Relaxed structures from a DFT study of the reaction GeH4(g) → GeH3* + H* (dissociative adsorption; GeH3 goes to the C atom and H to the Si atom) at an atom of a step's edge and the lower terrace's nearest (bare Si and bare C) on otherwise H-covered 4H-SiC(000-1) with bilayer steps

They can include metastable forms and reference structures, such as a clean host or a free molecule. Learned potentials proposed many of the starting structures, and made any amorphous part.

A slab (C80GeH74Si80), relaxed in r2SCAN+rVV10 with the first 96 atoms held:
235
Lattice="12.2996 0 0 0 21.3035 0 0 0 22.5" pbc="T T F"
H 0 0 6
H 3.075 0 6
H 6.15 0 6
H 9.225 0 6
H 1.537 2.663 6
H 4.612 2.663 6
H 7.687 2.663 6
H 10.762 2.663 6
H 0 5.326 6
H 3.075 5.326 6
H 6.15 5.326 6
H 9.225 5.326 6
H 1.537 7.989 6
H 4.612 7.989 6
H 7.687 7.989 6
H 10.762 7.989 6
H 0 10.652 6
H 3.075 10.652 6
H 6.15 10.652 6
H 9.225 10.652 6
H 1.537 13.315 6
H 4.612 13.315 6
H 7.687 13.315 6
H 10.762 13.315 6
H 0 15.978 6
H 3.075 15.978 6
H 6.15 15.978 6
H 9.225 15.978 6
H 1.537 18.641 6
H 4.612 18.641 6
H 7.687 18.641 6
H 10.762 18.641 6
Si 0 0 7.49
Si 3.075 0 7.49
Si 6.15 0 7.49
Si 9.225 0 7.49
Si 1.537 2.663 7.49
Si 4.612 2.663 7.49
Si 7.687 2.663 7.49
Si 10.762 2.663 7.49
Si 0 5.326 7.49
Si 3.075 5.326 7.49
Si 6.15 5.326 7.49
Si 9.225 5.326 7.49
Si 1.537 7.989 7.49
Si 4.612 7.989 7.49
Si 7.687 7.989 7.49
Si 10.762 7.989 7.49
Si 0 10.652 7.49
Si 3.075 10.652 7.49
Si 6.15 10.652 7.49
Si 9.225 10.652 7.49
Si 1.537 13.315 7.49
Si 4.612 13.315 7.49
Si 7.687 13.315 7.49
Si 10.762 13.315 7.49
Si 0 15.978 7.49
Si 3.075 15.978 7.49
Si 6.15 15.978 7.49
Si 9.225 15.978 7.49
Si 1.537 18.641 7.49
Si 4.612 18.641 7.49
Si 7.687 18.641 7.49
Si 10.762 18.641 7.49
C 0 1.775 8.117
C 3.075 1.775 8.117
C 6.15 1.775 8.117
C 9.225 1.775 8.117
C 1.537 4.438 8.117
C 4.612 4.438 8.117
C 7.687 4.438 8.117
C 10.762 4.438 8.117
C 0 7.101 8.117
C 3.075 7.101 8.117
C 6.15 7.101 8.117
C 9.225 7.101 8.117
C 1.537 9.764 8.117
C 4.612 9.764 8.117
C 7.687 9.764 8.117
C 10.762 9.764 8.117
C 0 12.427 8.117
C 3.075 12.427 8.117
C 6.15 12.427 8.117
C 9.225 12.427 8.117
C 1.537 15.09 8.117
C 4.612 15.09 8.117
C 7.687 15.09 8.117
C 10.762 15.09 8.117
C 0 17.753 8.117
C 3.075 17.753 8.117
C 6.15 17.753 8.117
C 9.225 17.753 8.117
C 1.537 20.416 8.117
C 4.612 20.416 8.117
C 7.687 20.416 8.117
C 10.762 20.416 8.117
Si -0.001 1.778 10.003
Si 3.073 1.769 9.991
Si 6.15 1.769 9.992
Si 9.224 1.778 10.003
Si 1.534 4.436 9.993
Si 4.61 4.428 9.998
Si 7.688 4.437 9.995
Si 10.761 4.442 9.999
Si 0.001 7.105 10.001
Si 3.084 7.094 10.035
Si 6.146 7.096 10.028
Si 9.226 7.106 9.999
Si 1.535 9.766 9.995
Si 4.612 9.766 9.995
Si 7.69 9.767 9.995
Si 10.762 9.765 10
Si 3.075 12.426 9.999
Si 6.149 12.426 9.999
Si 9.226 12.429 9.997
Si 12.298 12.429 9.997
Si 1.537 15.093 10.008
Si 4.612 15.092 10.008
Si 7.687 15.093 10.008
Si 10.762 15.095 10.007
Si 0 17.749 10.013
Si 3.075 17.748 10.013
Si 6.149 17.748 10.013
Si 9.224 17.749 10.013
Si 1.536 20.421 9.986
Si 4.612 20.421 9.986
Si 7.688 20.421 9.986
Si 10.762 20.423 9.985
C 1.536 0.887 10.589
C 4.611 0.886 10.586
C 7.687 0.887 10.589
C 10.761 0.889 10.591
C 3.066 3.536 10.563
C 6.153 3.536 10.57
C 9.224 3.554 10.592
C 12.298 3.554 10.591
C 1.535 6.209 10.586
C 7.694 6.213 10.582
C 10.763 6.218 10.584
C 0.001 8.878 10.632
C 3.074 8.882 10.622
C 6.151 8.884 10.62
C 9.224 8.878 10.632
C 1.536 11.541 10.627
C 4.612 11.535 10.633
C 7.689 11.542 10.627
C 10.762 11.539 10.629
C -0.001 14.202 10.627
C 3.075 14.198 10.629
C 6.149 14.198 10.628
C 9.225 14.202 10.627
C -0.001 19.538 10.566
C 3.074 19.537 10.566
C 6.15 19.537 10.566
C 9.225 19.538 10.566
C 4.619 6.193 10.706
C 1.537 16.87 10.663
C 4.612 16.869 10.663
C 7.687 16.87 10.663
C 10.762 16.872 10.662
H 1.543 0.884 11.69
H 4.611 0.886 11.688
H 7.682 0.883 11.69
H 10.762 0.883 11.692
H 3.048 3.507 11.658
H 6.168 3.501 11.666
H 0.002 3.559 11.692
H 9.222 3.559 11.693
H 1.515 6.185 11.685
H 7.717 6.194 11.68
H 10.762 6.204 11.683
H -0.001 19.585 11.66
H 3.074 19.584 11.66
H 6.15 19.584 11.66
H 9.225 19.585 11.66
Si 3.029 8.902 12.496
Si 6.19 8.906 12.494
Si 9.224 8.894 12.514
Si 12.298 8.894 12.514
Si 4.611 11.509 12.524
Si 7.696 11.55 12.516
Si 10.761 11.537 12.519
Si 1.527 11.55 12.516
Si 3.078 14.182 12.517
Si 6.146 14.182 12.517
Si 9.227 14.195 12.515
Si 12.296 14.195 12.515
Si 1.539 16.853 12.563
Si 4.612 16.853 12.563
Si 7.685 16.853 12.564
Si 10.762 16.863 12.562
Ge 4.695 5.753 12.674
H 3.578 4.758 13.003
H 6.03 5.066 12.972
H 2.811 7.521 12.983
H 6.403 7.525 12.982
H 0.014 7.498 13.053
H 9.207 7.497 13.053
C 4.61 9.699 13.122
C 1.518 9.792 13.115
C 7.703 9.791 13.115
C 10.761 9.758 13.12
C 3.078 12.405 13.117
C 6.145 12.404 13.117
C 9.23 12.427 13.115
C 12.293 12.427 13.115
C 1.539 15.061 13.114
C 4.612 15.061 13.115
C 7.684 15.06 13.114
C 10.761 15.074 13.113
C 0.002 17.616 13.311
C 3.075 17.612 13.312
C 6.148 17.611 13.312
C 9.222 17.615 13.311
H 0.01 18.706 13.304
H 3.076 18.702 13.303
H 6.148 18.702 13.303
H 9.213 18.706 13.304
H 4.561 6.812 13.745
H 4.612 9.712 14.221
H 1.532 9.777 14.214
H 7.689 9.776 14.213
H 10.761 9.758 14.22
H 3.069 12.413 14.218
H 6.153 12.412 14.218
H 9.226 12.43 14.215
H 12.297 12.43 14.215
H 1.537 15.048 14.215
H 4.612 15.048 14.216
H 7.687 15.048 14.215
H 10.761 15.058 14.214
H 0 17.312 14.367
H 3.075 17.308 14.368
H 6.148 17.308 14.368
H 9.224 17.311 14.367

A slab (C80GeH74Si80), relaxed in r2SCAN+rVV10 with the first 96 atoms held:
235
Lattice="12.2996 0 0 0 21.3035 0 0 0 22.5" pbc="T T F"
H 0 0 6
H 3.075 0 6
H 6.15 0 6
H 9.225 0 6
H 1.537 2.663 6
H 4.612 2.663 6
H 7.687 2.663 6
H 10.762 2.663 6
H 0 5.326 6
H 3.075 5.326 6
H 6.15 5.326 6
H 9.225 5.326 6
H 1.537 7.989 6
H 4.612 7.989 6
H 7.687 7.989 6
H 10.762 7.989 6
H 0 10.652 6
H 3.075 10.652 6
H 6.15 10.652 6
H 9.225 10.652 6
H 1.537 13.315 6
H 4.612 13.315 6
H 7.687 13.315 6
H 10.762 13.315 6
H 0 15.978 6
H 3.075 15.978 6
H 6.15 15.978 6
H 9.225 15.978 6
H 1.537 18.641 6
H 4.612 18.641 6
H 7.687 18.641 6
H 10.762 18.641 6
Si 0 0 7.49
Si 3.075 0 7.49
Si 6.15 0 7.49
Si 9.225 0 7.49
Si 1.537 2.663 7.49
Si 4.612 2.663 7.49
Si 7.687 2.663 7.49
Si 10.762 2.663 7.49
Si 0 5.326 7.49
Si 3.075 5.326 7.49
Si 6.15 5.326 7.49
Si 9.225 5.326 7.49
Si 1.537 7.989 7.49
Si 4.612 7.989 7.49
Si 7.687 7.989 7.49
Si 10.762 7.989 7.49
Si 0 10.652 7.49
Si 3.075 10.652 7.49
Si 6.15 10.652 7.49
Si 9.225 10.652 7.49
Si 1.537 13.315 7.49
Si 4.612 13.315 7.49
Si 7.687 13.315 7.49
Si 10.762 13.315 7.49
Si 0 15.978 7.49
Si 3.075 15.978 7.49
Si 6.15 15.978 7.49
Si 9.225 15.978 7.49
Si 1.537 18.641 7.49
Si 4.612 18.641 7.49
Si 7.687 18.641 7.49
Si 10.762 18.641 7.49
C 0 1.775 8.117
C 3.075 1.775 8.117
C 6.15 1.775 8.117
C 9.225 1.775 8.117
C 1.537 4.438 8.117
C 4.612 4.438 8.117
C 7.687 4.438 8.117
C 10.762 4.438 8.117
C 0 7.101 8.117
C 3.075 7.101 8.117
C 6.15 7.101 8.117
C 9.225 7.101 8.117
C 1.537 9.764 8.117
C 4.612 9.764 8.117
C 7.687 9.764 8.117
C 10.762 9.764 8.117
C 0 12.427 8.117
C 3.075 12.427 8.117
C 6.15 12.427 8.117
C 9.225 12.427 8.117
C 1.537 15.09 8.117
C 4.612 15.09 8.117
C 7.687 15.09 8.117
C 10.762 15.09 8.117
C 0 17.753 8.117
C 3.075 17.753 8.117
C 6.15 17.753 8.117
C 9.225 17.753 8.117
C 1.537 20.416 8.117
C 4.612 20.416 8.117
C 7.687 20.416 8.117
C 10.762 20.416 8.117
Si 0 1.78 10.002
Si 3.075 1.78 10.003
Si 6.15 1.779 10.002
Si 9.224 1.78 10.002
Si 1.539 4.442 9.999
Si 4.614 4.441 10.017
Si 7.687 4.444 10
Si 10.762 4.441 9.998
Si -0.001 7.103 10
Si 3.069 7.11 10.013
Si 6.158 7.113 10.012
Si 9.227 7.103 9.998
Si 1.535 9.762 9.999
Si 4.606 9.764 9.994
Si 7.693 9.766 9.994
Si 10.762 9.76 9.999
Si 3.072 12.422 9.999
Si 6.149 12.42 9.999
Si 9.225 12.422 9.999
Si 12.298 12.421 9.999
Si 1.536 15.088 10.008
Si 4.612 15.087 10.008
Si 7.686 15.087 10.008
Si 10.761 15.088 10.008
Si -0.001 17.746 10.015
Si 3.075 17.746 10.014
Si 6.149 17.746 10.014
Si 9.224 17.746 10.015
Si 1.537 20.422 9.986
Si 4.612 20.422 9.986
Si 7.687 20.422 9.986
Si 10.762 20.422 9.986
C 4.617 6.23 10.47
C 1.538 0.889 10.591
C 4.613 0.889 10.59
C 7.687 0.888 10.591
C 10.762 0.889 10.59
C 0 3.555 10.591
C 3.073 3.554 10.597
C 6.153 3.553 10.596
C 9.224 3.556 10.592
C 1.534 6.216 10.587
C 7.692 6.221 10.584
C 10.763 6.216 10.582
C 3.072 8.88 10.633
C 6.152 8.892 10.608
C 9.224 8.874 10.631
C 12.298 8.873 10.632
C 1.535 11.533 10.631
C 4.61 11.532 10.631
C 7.688 11.532 10.632
C 10.761 11.532 10.631
C -0.001 14.193 10.629
C 3.074 14.193 10.629
C 6.149 14.191 10.629
C 9.224 14.192 10.629
C 0 19.536 10.568
C 3.075 19.536 10.568
C 6.15 19.536 10.568
C 9.225 19.536 10.568
C 1.537 16.865 10.664
C 4.612 16.864 10.664
C 7.686 16.864 10.664
C 10.761 16.864 10.664
H 1.538 0.884 11.692
H 4.613 0.884 11.692
H 7.687 0.884 11.692
H 10.762 0.884 11.692
H 0 3.559 11.692
H 3.067 3.554 11.698
H 6.16 3.551 11.697
H 9.224 3.56 11.693
H 1.53 6.197 11.687
H 7.691 6.209 11.684
H 10.762 6.199 11.681
H 0 19.583 11.662
H 3.075 19.583 11.662
H 6.15 19.583 11.662
H 9.225 19.583 11.662
Si 3.065 8.853 12.512
Si 6.131 8.871 12.474
Si 9.226 8.854 12.51
Si 12.296 8.864 12.512
Si 1.534 11.51 12.521
Si 4.609 11.509 12.519
Si 7.681 11.502 12.52
Si 10.759 11.51 12.521
Si 3.073 14.168 12.517
Si 6.148 14.165 12.517
Si 9.221 14.165 12.517
Si 12.297 14.168 12.517
Si 1.536 16.837 12.565
Si 4.611 16.836 12.565
Si 7.685 16.835 12.565
Si 10.76 16.836 12.565
H 3.065 7.449 13.021
H 9.239 7.451 13.029
H 12.295 7.462 13.036
C 1.532 9.731 13.122
C 4.602 9.72 13.125
C 7.679 9.704 13.124
C 10.757 9.73 13.121
C 3.072 12.391 13.118
C 6.146 12.385 13.119
C 9.219 12.385 13.119
C 12.296 12.392 13.118
C 1.535 15.044 13.116
C 4.611 15.042 13.116
C 7.684 15.041 13.116
C 10.759 15.041 13.116
C 3.074 17.593 13.314
C 6.148 17.593 13.314
C 9.222 17.592 13.315
C 12.297 17.592 13.315
H 3.075 18.684 13.302
H 6.149 18.683 13.301
H 9.222 18.683 13.302
H 12.296 18.683 13.302
H 4.631 5.168 13.365
H 7.072 5.365 13.82
H 1.53 9.734 14.221
H 4.617 9.722 14.223
H 7.669 9.709 14.222
H 10.758 9.731 14.22
H 3.072 12.4 14.219
H 6.146 12.397 14.219
H 9.221 12.396 14.22
H 12.297 12.401 14.218
H 1.536 15.033 14.216
H 4.611 15.032 14.217
H 7.685 15.031 14.217
H 10.76 15.031 14.217
Ge 5.68 5.422 14.433
H 3.074 17.293 14.371
H 6.148 17.293 14.371
H 9.223 17.292 14.371
H 12.298 17.292 14.371
H 5.458 6.786 15.068
H 5.584 4.349 15.517

A slab (C80GeH74Si80), relaxed in r2SCAN+rVV10 with the first 96 atoms held:
235
Lattice="12.2996 0 0 0 21.3035 0 0 0 22.5" pbc="T T F"
H 0 0 6
H 3.075 0 6
H 6.15 0 6
H 9.225 0 6
H 1.537 2.663 6
H 4.612 2.663 6
H 7.687 2.663 6
H 10.762 2.663 6
H 0 5.326 6
H 3.075 5.326 6
H 6.15 5.326 6
H 9.225 5.326 6
H 1.537 7.989 6
H 4.612 7.989 6
H 7.687 7.989 6
H 10.762 7.989 6
H 0 10.652 6
H 3.075 10.652 6
H 6.15 10.652 6
H 9.225 10.652 6
H 1.537 13.315 6
H 4.612 13.315 6
H 7.687 13.315 6
H 10.762 13.315 6
H 0 15.978 6
H 3.075 15.978 6
H 6.15 15.978 6
H 9.225 15.978 6
H 1.537 18.641 6
H 4.612 18.641 6
H 7.687 18.641 6
H 10.762 18.641 6
Si 0 0 7.49
Si 3.075 0 7.49
Si 6.15 0 7.49
Si 9.225 0 7.49
Si 1.537 2.663 7.49
Si 4.612 2.663 7.49
Si 7.687 2.663 7.49
Si 10.762 2.663 7.49
Si 0 5.326 7.49
Si 3.075 5.326 7.49
Si 6.15 5.326 7.49
Si 9.225 5.326 7.49
Si 1.537 7.989 7.49
Si 4.612 7.989 7.49
Si 7.687 7.989 7.49
Si 10.762 7.989 7.49
Si 0 10.652 7.49
Si 3.075 10.652 7.49
Si 6.15 10.652 7.49
Si 9.225 10.652 7.49
Si 1.537 13.315 7.49
Si 4.612 13.315 7.49
Si 7.687 13.315 7.49
Si 10.762 13.315 7.49
Si 0 15.978 7.49
Si 3.075 15.978 7.49
Si 6.15 15.978 7.49
Si 9.225 15.978 7.49
Si 1.537 18.641 7.49
Si 4.612 18.641 7.49
Si 7.687 18.641 7.49
Si 10.762 18.641 7.49
C 0 1.775 8.117
C 3.075 1.775 8.117
C 6.15 1.775 8.117
C 9.225 1.775 8.117
C 1.537 4.438 8.117
C 4.612 4.438 8.117
C 7.687 4.438 8.117
C 10.762 4.438 8.117
C 0 7.101 8.117
C 3.075 7.101 8.117
C 6.15 7.101 8.117
C 9.225 7.101 8.117
C 1.537 9.764 8.117
C 4.612 9.764 8.117
C 7.687 9.764 8.117
C 10.762 9.764 8.117
C 0 12.427 8.117
C 3.075 12.427 8.117
C 6.15 12.427 8.117
C 9.225 12.427 8.117
C 1.537 15.09 8.117
C 4.612 15.09 8.117
C 7.687 15.09 8.117
C 10.762 15.09 8.117
C 0 17.753 8.117
C 3.075 17.753 8.117
C 6.15 17.753 8.117
C 9.225 17.753 8.117
C 1.537 20.416 8.117
C 4.612 20.416 8.117
C 7.687 20.416 8.117
C 10.762 20.416 8.117
Si 0 1.779 10.002
Si 3.075 1.779 10.003
Si 6.15 1.78 10.003
Si 9.225 1.779 10.002
Si 1.537 4.441 9.999
Si 4.611 4.439 9.996
Si 7.688 4.439 9.997
Si 10.762 4.441 9.999
Si 0 7.104 10
Si 3.073 7.104 9.996
Si 6.149 7.097 10
Si 9.227 7.104 9.998
Si 1.537 9.762 9.999
Si 4.612 9.757 10.006
Si 7.687 9.757 10.006
Si 10.764 9.762 9.999
Si 0 12.424 9.998
Si 3.075 12.423 9.998
Si 6.15 12.422 9.998
Si 9.225 12.422 9.999
Si 1.538 15.09 10.008
Si 4.613 15.089 10.008
Si 7.687 15.089 10.008
Si 10.762 15.09 10.008
Si 0 17.747 10.014
Si 3.075 17.747 10.014
Si 6.15 17.747 10.014
Si 9.225 17.747 10.014
Si 1.538 20.422 9.986
Si 4.613 20.423 9.986
Si 7.687 20.423 9.986
Si 10.762 20.423 9.986
C 1.537 0.889 10.591
C 4.612 0.889 10.591
C 7.687 0.889 10.591
C 10.762 0.889 10.591
C 0 3.555 10.591
C 3.074 3.554 10.591
C 6.149 3.556 10.592
C 9.225 3.554 10.591
C 1.537 6.217 10.583
C 4.607 6.215 10.572
C 7.69 6.214 10.577
C 10.762 6.216 10.583
C 0 8.875 10.632
C 3.073 8.874 10.631
C 9.227 8.876 10.63
C 1.538 11.534 10.63
C 4.613 11.532 10.629
C 7.686 11.532 10.63
C 10.763 11.534 10.629
C 0 14.196 10.628
C 3.076 14.195 10.628
C 6.15 14.195 10.629
C 9.224 14.195 10.628
C 0 19.537 10.567
C 3.075 19.537 10.567
C 6.15 19.537 10.567
C 9.225 19.537 10.567
C 6.15 8.86 10.655
C 1.538 16.867 10.663
C 4.613 16.867 10.664
C 7.687 16.867 10.664
C 10.762 16.867 10.663
H 1.537 0.883 11.692
H 4.613 0.884 11.692
H 7.687 0.884 11.692
H 10.762 0.884 11.692
H 0 3.558 11.693
H 3.077 3.559 11.693
H 6.149 3.562 11.693
H 9.223 3.559 11.693
H 1.539 6.201 11.682
H 4.588 6.192 11.668
H 7.711 6.191 11.676
H 10.761 6.201 11.682
H 0 19.584 11.661
H 3.075 19.585 11.661
H 6.15 19.585 11.661
H 9.225 19.585 11.661
Si 0.001 8.873 12.513
Si 3.069 8.875 12.51
Si 6.149 8.862 12.548
Si 9.235 8.875 12.509
Si 1.537 11.522 12.52
Si 4.612 11.523 12.518
Si 7.688 11.521 12.52
Si 10.764 11.523 12.52
Si 0.001 14.178 12.516
Si 3.075 14.177 12.517
Si 6.151 14.176 12.517
Si 9.225 14.177 12.517
Si 1.538 16.846 12.564
Si 4.613 16.845 12.565
Si 7.687 16.845 12.565
Si 10.762 16.846 12.564
H -0.001 7.472 13.04
H 3.068 7.475 13.036
H 9.254 7.475 13.026
C 1.536 9.743 13.121
C 4.604 9.747 13.125
C 7.697 9.741 13.127
C 10.767 9.745 13.12
C 0.001 12.404 13.116
C 3.075 12.403 13.116
C 6.151 12.4 13.117
C 9.226 12.402 13.116
C 1.538 15.054 13.115
C 4.613 15.052 13.115
C 7.688 15.053 13.115
C 10.762 15.053 13.114
C 0 17.604 13.313
C 3.075 17.603 13.313
C 6.15 17.603 13.313
C 9.225 17.603 13.313
H 0 18.694 13.301
H 3.077 18.694 13.3
H 6.15 18.694 13.3
H 9.224 18.694 13.3
H 5.037 5.824 13.715
Ge 6.144 6.864 13.904
H 7.453 6.074 13.964
H 1.538 9.742 14.22
H 10.764 9.744 14.219
H 4.588 9.754 14.224
H 7.714 9.752 14.226
H 0.001 12.41 14.217
H 3.076 12.409 14.217
H 6.15 12.406 14.217
H 9.225 12.409 14.217
H 1.538 15.042 14.215
H 4.612 15.04 14.216
H 7.688 15.041 14.216
H 10.763 15.041 14.215
H 0 17.303 14.369
H 3.075 17.304 14.369
H 6.15 17.304 14.37
H 9.225 17.304 14.37
H 5.938 7.433 15.32
